Relaxed structures: In0.3125Ga0.6875As/In0.3125Ga0.6875As0.5P0.5 on In0.25Al0.75As(001)

Each layer is strained to the substrate's lattice, and an alloy is one quasirandom cell.

Bulk In0.3125Ga0.6875As0.5P0.5, strained in its (001) plane (8 As, 11 Ga, 5 In and 8 P atoms), relaxed in r2SCAN+rVV10:
32
Lattice="8.1614 0 0 0 8.1614 0 0 0 11.1853" pbc="T T T"
Ga 0.069 4.107 0.569
Ga 4.014 4.154 0.623
In 0.019 8.146 0.627
Ga 4.057 8.088 0.668
As 6.136 4.099 1.902
P 2.027 4.196 1.987
P 2.138 8.054 2.05
P 6.019 8.143 1.957
In 2.078 2.05 3.395
In 6.077 1.998 3.447
Ga 2.034 6.129 3.442
In 6.139 6.164 3.499
P 0.121 6.233 4.863
As 0.015 1.928 4.954
As 3.976 6.118 4.98
As 4.059 2.037 5.075
In 0.02 4.149 6.308
Ga 4.058 4.098 6.381
Ga 0.077 8.091 6.356
Ga 4.013 8.138 6.424
As 6.142 8.13 7.741
As 2.122 4.09 7.826
As 6.038 4.104 7.795
P 2.025 8.142 7.769
Ga 2.015 1.987 9.097
Ga 6.141 2.039 9.139
Ga 2.063 6.168 9.137
Ga 6.094 6.12 9.178
P 0.026 2.122 10.41
P 0.014 6.045 10.382
As 4.048 2.013 10.509
P 4.063 6.148 10.476

A superlattice of the two layers (36 As, 30 Ga, 18 In and 12 P atoms), relaxed in r2SCAN:
96
Lattice="8.1614 0 0 0 8.1614 0 0 0 34.2056" pbc="T T T"
In 0.054 4.146 0.769
In 0.076 8.07 0.766
In 4.02 8.113 0.814
Ga 4.022 4.127 0.865
As 6.049 4.201 2.219
As 6.142 8.041 2.283
As 2.104 4.088 2.393
As 2.032 8.155 2.473
In 6.123 2.056 3.7
Ga 6.112 6.106 3.73
Ga 2.046 2.056 3.802
Ga 2.05 6.105 3.805
As 4.112 6.117 5.149
As 8.132 6.105 5.138
As 0.069 2.048 5.235
As 4.018 2.039 5.233
Ga 4.092 4.106 6.556
Ga 8.152 4.108 6.564
Ga 4.091 8.131 6.555
Ga 8.152 8.128 6.563
As 2.044 4.177 7.89
As 2.054 8.062 7.904
As 6.106 0.002 7.973
As 6.119 4.079 7.956
Ga 2.057 6.109 9.348
In 2.058 2.048 9.371
Ga 6.103 2.054 9.364
Ga 6.107 6.11 9.353
As 0.011 6.125 10.684
As 8.059 2.033 10.796
As 4.072 6.05 10.756
As 4.181 2.126 10.871
In 0.002 4.115 12.32
Ga 4.089 4.124 12.273
In 4.094 8.132 12.329
In 8.157 8.124 12.338
As 2.161 4.083 13.791
As 6.007 4.187 13.766
As 2.05 0.017 13.928
As 6.121 8.068 13.927
Ga 2.078 6.092 15.22
Ga 2.091 2.088 15.254
In 6.078 2.099 15.319
Ga 6.081 6.073 15.289
As 0.022 6.011 16.562
As 0.131 2.168 16.688
As 4.055 6.114 16.681
As 3.953 2.054 16.826
Ga 0.094 4.135 18.112
Ga 3.995 4.139 18.139
In 0.044 8.129 18.077
Ga 4.03 8.112 18.116
As 6.133 4.104 19.386
P 6.018 8.152 19.377
P 2.036 4.22 19.515
P 2.139 8.045 19.526
In 2.075 2.046 20.864
In 6.076 1.99 20.898
Ga 2.041 6.146 20.938
In 6.126 6.187 20.947
P 0.107 6.244 22.314
As 0.009 1.925 22.404
As 3.986 6.129 22.448
As 4.063 2.036 22.526
In 0.015 4.15 23.744
Ga 4.062 4.098 23.829
Ga 0.074 8.093 23.8
Ga 4.016 8.145 23.872
As 6.041 4.102 25.233
P 2.023 8.142 25.193
As 6.143 8.133 25.169
As 2.117 4.09 25.26
Ga 2.014 1.977 26.518
Ga 6.145 2.029 26.557
Ga 6.097 6.129 26.596
Ga 2.06 6.176 26.556
P 0.024 2.101 27.819
P 0.012 6.059 27.796
As 4.053 1.994 27.91
P 4.064 6.159 27.881
Ga 0.069 4.097 29.118
Ga 4.015 4.146 29.164
In 0.009 8.144 29.254
Ga 4.064 8.085 29.279
As 6.132 4.094 30.42
P 2.031 4.176 30.5
P 6.011 8.139 30.6
P 2.142 8.053 30.658
In 2.086 2.081 31.963
In 6.063 2.053 32.019
Ga 2.03 6.07 31.964
In 6.134 6.098 32.072
P 0.142 6.107 33.379
As 0.013 2.027 33.497
As 3.944 5.997 33.502
As 4.053 2.155 33.651
